Relaxed crystal structures

Al2GeS (I-42d), relaxed in r2SCANh:
{"group": "I-42d", "cell": {"a": 5.555, "c": 11.299}, "sites": [["Al", "8d", 0.2485, 0.25, 0.125], ["Ge", "4a", 0, 0, 0], ["S", "4b", 0, 0, 0.5]]}

Al31Ge16SbS16 (P2), relaxed in r2SCANh:
{"group": "P2", "cell": {"a": 11.227, "b": 11.028, "c": 11.369, "beta": 91.25}, "sites": [["Al", "1a", 0, 0, 0], ["Al", "1a", 0, 0.4996, 0], ["Al", "1b", 0, 0.0013, 0.5], ["Al", "1b", 0, 0.4929, 0.5], ["Al", "1c", 0.5, 0.4946, 0], ["Al", "1c", 0.5, 0.9993, 0], ["Al", "1d", 0.5, 0.5032, 0.5], ["Al", "2e", 0.0012, 0.7491, 0.2506], ["Al", "2e", 0.0022, 0.2508, 0.2511], ["Al", "2e", 0.2364, 0.0024, 0.7627], ["Al", "2e", 0.2455, 0.7463, 0.5062], ["Al", "2e", 0.2465, 0.4996, 0.7539], ["Al", "2e", 0.2492, 0.251, 0.0033], ["Al", "2e", 0.2496, 0.7509, 0.0029], ["Al", "2e", 0.2518, 0.2489, 0.5052], ["Al", "2e", 0.2537, 0.9987, 0.2525], ["Al", "2e", 0.2554, 0.5024, 0.2524], ["Al", "2e", 0.4933, 0.7496, 0.7524], ["Al", "2e", 0.4954, 0.2495, 0.7491], ["Ge", "2e", 0.1188, 0.873, 0.8809], ["Ge", "2e", 0.1199, 0.6207, 0.6261], ["Ge", "2e", 0.1233, 0.1273, 0.6264], ["Ge", "2e", 0.123, 0.3743, 0.8769], ["Ge", "2e", 0.3764, 0.3746, 0.1282], ["Ge", "2e", 0.377, 0.6335, 0.3774], ["Ge", "2e", 0.3774, 0.8761, 0.1264], ["Ge", "2e", 0.3787, 0.1295, 0.3781], ["Sb", "1d", 0.5, 0.9628, 0.5], ["S", "2e", 0.1261, 0.1247, 0.128], ["S", "2e", 0.1263, 0.6243, 0.127], ["S", "2e", 0.1264, 0.8759, 0.3767], ["S", "2e", 0.1307, 0.3738, 0.3752], ["S", "2e", 0.3437, 0.8651, 0.6552], ["S", "2e", 0.373, 0.1269, 0.877], ["S", "2e", 0.3733, 0.3786, 0.6271], ["S", "2e", 0.3742, 0.6228, 0.8787]]}

Al31Ge16BiS16 (P2), relaxed in r2SCANh:
{"group": "P2", "cell": {"a": 11.223, "b": 11.058, "c": 11.373, "beta": 91.16}, "sites": [["Al", "1a", 0, 0, 0], ["Al", "1a", 0, 0.4993, 0], ["Al", "1b", 0, 0.0011, 0.5], ["Al", "1b", 0, 0.4922, 0.5], ["Al", "1c", 0.5, 0.495, 0], ["Al", "1c", 0.5, 0.9988, 0], ["Al", "1d", 0.5, 0.5026, 0.5], ["Al", "2e", 0.001, 0.7491, 0.2506], ["Al", "2e", 0.0016, 0.2502, 0.2508], ["Al", "2e", 0.2372, 0.0017, 0.7621], ["Al", "2e", 0.2442, 0.7444, 0.5057], ["Al", "2e", 0.2464, 0.4994, 0.7537], ["Al", "2e", 0.2493, 0.251, 0.003], ["Al", "2e", 0.2492, 0.7512, 0.003], ["Al", "2e", 0.2509, 0.2498, 0.5047], ["Al", "2e", 0.2533, 0.9995, 0.252], ["Al", "2e", 0.2549, 0.5021, 0.2522], ["Al", "2e", 0.4937, 0.7478, 0.754], ["Al", "2e", 0.4957, 0.2507, 0.7503], ["Ge", "2e", 0.1191, 0.6197, 0.6263], ["Ge", "2e", 0.1189, 0.8732, 0.8806], ["Ge", "2e", 0.1231, 0.3741, 0.8767], ["Ge", "2e", 0.1238, 0.1266, 0.6263], ["Ge", "2e", 0.376, 0.1332, 0.3752], ["Ge", "2e", 0.376, 0.3753, 0.1274], ["Ge", "2e", 0.3769, 0.6326, 0.3771], ["Ge", "2e", 0.3772, 0.876, 0.1266], ["Bi", "1d", 0.5, 0.9619, 0.5], ["S", "2e", 0.1257, 0.1247, 0.1271], ["S", "2e", 0.1262, 0.6243, 0.1268], ["S", "2e", 0.1264, 0.8756, 0.3767], ["S", "2e", 0.1297, 0.3739, 0.3749], ["S", "2e", 0.3424, 0.8598, 0.6569], ["S", "2e", 0.3732, 0.1265, 0.8769], ["S", "2e", 0.3732, 0.3784, 0.6271], ["S", "2e", 0.3739, 0.6223, 0.8792]]}

Al31Ge16BS16 (P2), relaxed in r2SCANh:
{"group": "P2", "cell": {"a": 11.036, "b": 11.077, "c": 11.238, "beta": 90.05}, "sites": [["Al", "1a", 0, 0, 0], ["Al", "1a", 0, 0.499, 0], ["Al", "1b", 0, 0.4961, 0.5], ["Al", "1b", 0, 0.9982, 0.5], ["Al", "1c", 0.5, 0.5034, 0], ["Al", "1c", 0.5, 0.9977, 0], ["Al", "1d", 0.5, 0.4969, 0.5], ["Al", "2e", 0.0002, 0.7483, 0.7494], ["Al", "2e", 0.0009, 0.2478, 0.2499], ["Al", "2e", 0.2492, 0.7487, 0.9992], ["Al", "2e", 0.2496, 0.4971, 0.2493], ["Al", "2e", 0.2507, 0.4994, 0.7502], ["Al", "2e", 0.2515, 0.2485, 0], ["Al", "2e", 0.2551, 0.2435, 0.5011], ["Al", "2e", 0.2546, 0.9976, 0.2553], ["Al", "2e", 0.2556, 0.7532, 0.499], ["Al", "2e", 0.2566, 0.9977, 0.7443], ["Al", "2e", 0.4991, 0.2436, 0.7455], ["Al", "2e", 0.4992, 0.7531, 0.2556], ["Ge", "2e", 0.1249, 0.6236, 0.1253], ["Ge", "2e", 0.1249, 0.8732, 0.3755], ["Ge", "2e", 0.1281, 0.37, 0.376], ["Ge", "2e", 0.1286, 0.1225, 0.127], ["Ge", "2e", 0.375, 0.3736, 0.6257], ["Ge", "2e", 0.3755, 0.1225, 0.8747], ["Ge", "2e", 0.3756, 0.6284, 0.8715], ["Ge", "2e", 0.3921, 0.8866, 0.6098], ["B", "1d", 0.5, 0.9985, 0.5], ["S", "2e", 0.1254, 0.1228, 0.6255], ["S", "2e", 0.125, 0.3733, 0.875], ["S", "2e", 0.1274, 0.8745, 0.8713], ["S", "2e", 0.1276, 0.6256, 0.6239], ["S", "2e", 0.3745, 0.8733, 0.1251], ["S", "2e", 0.3747, 0.6221, 0.3751], ["S", "2e", 0.3764, 0.3736, 0.1246], ["S", "2e", 0.3888, 0.1086, 0.3918]]}

Al32Ge15CS16 (P-4), relaxed in r2SCANh:
{"group": "P-4", "cell": {"a": 11.036, "c": 11.203}, "sites": [["Al", "4h", 0.1249, 0.1261, 0.3754], ["Al", "4h", 0.1261, 0.6257, 0.875], ["Al", "4h", 0.1266, 0.3762, 0.1241], ["Al", "4h", 0.1275, 0.6241, 0.3735], ["Al", "4h", 0.1266, 0.8714, 0.1246], ["Al", "4h", 0.1298, 0.375, 0.6296], ["Al", "4h", 0.3748, 0.3762, 0.3724], ["Al", "4h", 0.3927, 0.3998, 0.8949], ["Ge", "1a", 0, 0, 0], ["Ge", "2g", 0, 0.5, 0.9987], ["Ge", "4h", 0.0005, 0.2523, 0.2497], ["Ge", "4h", 0.2513, 0.2515, 0.4997], ["Ge", "4h", 0.2568, 0.4995, 0.757], ["C", "1c", 0.5, 0.5, 0], ["S", "1b", 0, 0, 0.5], ["S", "1d", 0.5, 0.5, 0.5], ["S", "2g", 0, 0.5, 0.5051], ["S", "4h", 0.0005, 0.2495, 0.75], ["S", "4h", 0.2566, 0.2568, 0.9999], ["S", "4h", 0.2576, 0.5009, 0.241]]}

Al32SnGe15S16 (P-4), relaxed in r2SCANh:
{"group": "P-4", "cell": {"a": 11.14, "c": 11.328}, "sites": [["Al", "4h", 0.1239, 0.3752, 0.1249], ["Al", "4h", 0.1249, 0.1261, 0.3757], ["Al", "4h", 0.1254, 0.6234, 0.8746], ["Al", "4h", 0.1249, 0.6247, 0.3762], ["Al", "4h", 0.1262, 0.3761, 0.624], ["Al", "4h", 0.1312, 0.1331, 0.8682], ["Al", "4h", 0.3744, 0.6251, 0.6251], ["Al", "4h", 0.3763, 0.3766, 0.8748], ["Sn", "1a", 0, 0, 0], ["Ge", "1c", 0.5, 0.5, 0], ["Ge", "2g", 0, 0.5, 0.9996], ["Ge", "4h", 0, 0.2518, 0.2518], ["Ge", "4h", 0.2503, 0.7496, 0.5], ["Ge", "4h", 0.2508, 0.4997, 0.7498], ["S", "1b", 0, 0, 0.5], ["S", "1d", 0.5, 0.5, 0.5], ["S", "2g", 0, 0.5, 0.501], ["S", "4h", 0.0001, 0.747, 0.7467], ["S", "4h", 0.2498, 0.4998, 0.25], ["S", "4h", 0.2525, 0.7474, 0]]}

InAl31Ge16S16 (P2), relaxed in r2SCANh:
{"group": "P2", "cell": {"a": 11.146, "b": 11.127, "c": 11.328, "beta": 90.11}, "sites": [["In", "1a", 0, 0, 0], ["Al", "1a", 0, 0.4881, 0], ["Al", "1b", 0, 0.4884, 0.5], ["Al", "1b", 0, 0.9859, 0.5], ["Al", "1c", 0.5, 0.4876, 0], ["Al", "1c", 0.5, 0.988, 0], ["Al", "1d", 0.5, 0.4861, 0.5], ["Al", "1d", 0.5, 0.9867, 0.5], ["Al", "2e", 0.0008, 0.2403, 0.7461], ["Al", "2e", 0.0007, 0.736, 0.7495], ["Al", "2e", 0.249, 0.4877, 0.2496], ["Al", "2e", 0.25, 0.2378, 0.5], ["Al", "2e", 0.2505, 0.7378, 0.4999], ["Al", "2e", 0.2513, 0.487, 0.7496], ["Al", "2e", 0.2507, 0.7349, 0.998], ["Al", "2e", 0.252, 0.9848, 0.2526], ["Al", "2e", 0.2531, 0.2391, 0.9995], ["Al", "2e", 0.253, 0.9849, 0.7479], ["Al", "2e", 0.4986, 0.2367, 0.7499], ["Al", "2e", 0.4994, 0.7366, 0.7501], ["Ge", "2e", 0.1244, 0.8611, 0.375], ["Ge", "2e", 0.1255, 0.3644, 0.3767], ["Ge", "2e", 0.125, 0.6129, 0.1245], ["Ge", "2e", 0.1349, 0.1221, 0.1356], ["Ge", "2e", 0.3745, 0.1114, 0.8745], ["Ge", "2e", 0.3751, 0.3619, 0.6247], ["Ge", "2e", 0.3761, 0.611, 0.8747], ["Ge", "2e", 0.3769, 0.8614, 0.6236], ["S", "2e", 0.1253, 0.1117, 0.6248], ["S", "2e", 0.1253, 0.362, 0.8747], ["S", "2e", 0.1255, 0.6119, 0.6249], ["S", "2e", 0.1322, 0.8558, 0.8665], ["S", "2e", 0.3749, 0.6118, 0.3748], ["S", "2e", 0.3749, 0.8616, 0.1244], ["S", "2e", 0.3761, 0.1121, 0.3762], ["S", "2e", 0.3764, 0.3632, 0.1254]]}

Al32Ge16SeS15 (P-4), relaxed in r2SCANh:
{"group": "P-4", "cell": {"a": 11.13, "c": 11.314}, "sites": [["Al", "4h", 0.1239, 0.1252, 0.1249], ["Al", "4h", 0.1241, 0.6241, 0.1241], ["Al", "4h", 0.125, 0.3744, 0.3751], ["Al", "4h", 0.1252, 0.3761, 0.8753], ["Al", "4h", 0.1261, 0.6246, 0.6249], ["Al", "4h", 0.1298, 0.8701, 0.3706], ["Al", "4h", 0.3752, 0.3757, 0.6251], ["Al", "4h", 0.375, 0.6242, 0.8751], ["Ge", "1a", 0, 0, 0], ["Ge", "1c", 0.5, 0.5, 0], ["Ge", "2g", 0, 0.5, 0.9992], ["Ge", "4h", 0.0001, 0.2514, 0.2489], ["Ge", "4h", 0.2503, 0.5, 0.7502], ["Ge", "4h", 0.2515, 0.2516, 0.4999], ["Se", "1b", 0, 0, 0.5], ["S", "1d", 0.5, 0.5, 0.5], ["S", "2g", 0, 0.5, 0.5001], ["S", "4h", 0.0002, 0.7488, 0.7511], ["S", "4h", 0.25, 0.4999, 0.2497], ["S", "4h", 0.2499, 0.75, 1]]}

Al32Ge15SiS16 (P-4), relaxed in r2SCANh:
{"group": "P-4", "cell": {"a": 11.107, "c": 11.293}, "sites": [["Al", "4h", 0.1244, 0.1251, 0.125], ["Al", "4h", 0.1244, 0.625, 0.125], ["Al", "4h", 0.125, 0.3743, 0.375], ["Al", "4h", 0.1251, 0.3757, 0.875], ["Al", "4h", 0.125, 0.8743, 0.375], ["Al", "4h", 0.1259, 0.625, 0.6252], ["Al", "4h", 0.3744, 0.375, 0.6251], ["Al", "4h", 0.3758, 0.6239, 0.8756], ["Ge", "1a", 0, 0, 0], ["Ge", "2g", 0, 0.5, 1], ["Ge", "4h", 0, 0.25, 0.25], ["Ge", "4h", 0.2504, 0.5001, 0.7503], ["Ge", "4h", 0.25, 0.7499, 0.5], ["Si", "1c", 0.5, 0.5, 0], ["S", "1b", 0, 0, 0.5], ["S", "1d", 0.5, 0.5, 0.5], ["S", "2g", 0, 0.5, 0.5002], ["S", "4h", 0, 0.2501, 0.75], ["S", "4h", 0.2502, 0.2502, 0], ["S", "4h", 0.2501, 0.5, 0.2498]]}
